Relaxed crystal structures

DyCu4Pb (F-43m), relaxed in r2SCAN:
{"group": "F-43m", "cell": {"a": 7.301}, "sites": [["Dy", "4a", 0, 0, 0], ["Pb", "4c", 0.25, 0.25, 0.25], ["Cu", "16e", 0.6255, 0.6255, 0.6255]]}

Li2DyPb (Fm-3m), relaxed in r2SCAN:
{"group": "Fm-3m", "cell": {"a": 6.85}, "sites": [["Dy", "4a", 0, 0, 0], ["Pb", "4b", 0.5, 0.5, 0.5], ["Li", "8c", 0.25, 0.25, 0.25]]}

LiDyPb (F-43m), relaxed in r2SCAN:
{"group": "F-43m", "cell": {"a": 6.608}, "sites": [["Dy", "4a", 0, 0, 0], ["Pb", "4b", 0.5, 0.5, 0.5], ["Li", "4c", 0.25, 0.25, 0.25]]}

DyRh4Pb (F-43m), relaxed in r2SCAN:
{"group": "F-43m", "cell": {"a": 7.464}, "sites": [["Dy", "4a", 0, 0, 0], ["Pb", "4c", 0.25, 0.25, 0.25], ["Rh", "16e", 0.6242, 0.6242, 0.6242]]}

DyPt4Pb (F-43m), relaxed in r2SCAN:
{"group": "F-43m", "cell": {"a": 7.647}, "sites": [["Dy", "4a", 0, 0, 0], ["Pb", "4c", 0.25, 0.25, 0.25], ["Pt", "16e", 0.6251, 0.6251, 0.6251]]}

DyRh3PtPb (R3m), relaxed in r2SCAN:
{"group": "R3m", "cell": {"a": 5.318, "c": 12.988}, "sites": [["Dy", "3a", 0, 0, 0], ["Pb", "3a", 0, 0, 0.2471], ["Pt", "3a", 0, 0, 0.6287], ["Rh", "9b", 0.4984, 0.5016, 0.1282]]}

DyRh4Pb (P63mc), relaxed in r2SCAN:
{"group": "P6_3mc", "cell": {"a": 5.3, "c": 8.551}, "sites": [["Dy", "2b", "1/3", "2/3", 0.0625], ["Pb", "2b", "1/3", "2/3", 0.4304], ["Rh", "2a", 0, 0, -0.0151], ["Rh", "6c", 0.8321, 0.1679, 0.239]]}

DyMgRhPb (F-43m), relaxed in r2SCAN:
{"group": "F-43m", "cell": {"a": 6.833}, "sites": [["Dy", "4a", 0, 0, 0], ["Pb", "4b", 0.5, 0.5, 0.5], ["Rh", "4c", 0.25, 0.25, 0.25], ["Mg", "4d", 0.75, 0.75, 0.75]]}

DyMgRhPb (F-43m), relaxed in r2SCAN:
{"group": "F-43m", "cell": {"a": 6.974}, "sites": [["Dy", "4a", 0, 0, 0], ["Mg", "4b", 0.5, 0.5, 0.5], ["Rh", "4c", 0.25, 0.25, 0.25], ["Pb", "4d", 0.75, 0.75, 0.75]]}

Dy2Pd4PbBi (P4/mmm), relaxed in r2SCAN:
{"group": "P4/mmm", "cell": {"a": 4.825, "c": 6.928}, "sites": [["Pb", "1a", 0, 0, 0], ["Bi", "1d", 0.5, 0.5, 0.5], ["Dy", "1c", 0.5, 0.5, 0], ["Dy", "1b", 0, 0, 0.5], ["Pd", "4i", 0, 0.5, 0.2435]]}

DyRh3PdPb (R3m), relaxed in r2SCAN:
{"group": "R3m", "cell": {"a": 5.312, "c": 12.933}, "sites": [["Dy", "3a", 0, 0, 0], ["Pb", "3a", 0, 0, 0.2473], ["Pd", "3a", 0, 0, 0.6276], ["Rh", "9b", 0.4985, 0.5015, 0.1274]]}

DyRh3IrPb (R3m), relaxed in r2SCAN:
{"group": "R3m", "cell": {"a": 5.316, "c": 12.864}, "sites": [["Dy", "3a", 0, 0, 0], ["Pb", "3a", 0, 0, 0.251], ["Ir", "3a", 0, 0, 0.6259], ["Rh", "9b", 0.4989, 0.5011, 0.1261]]}
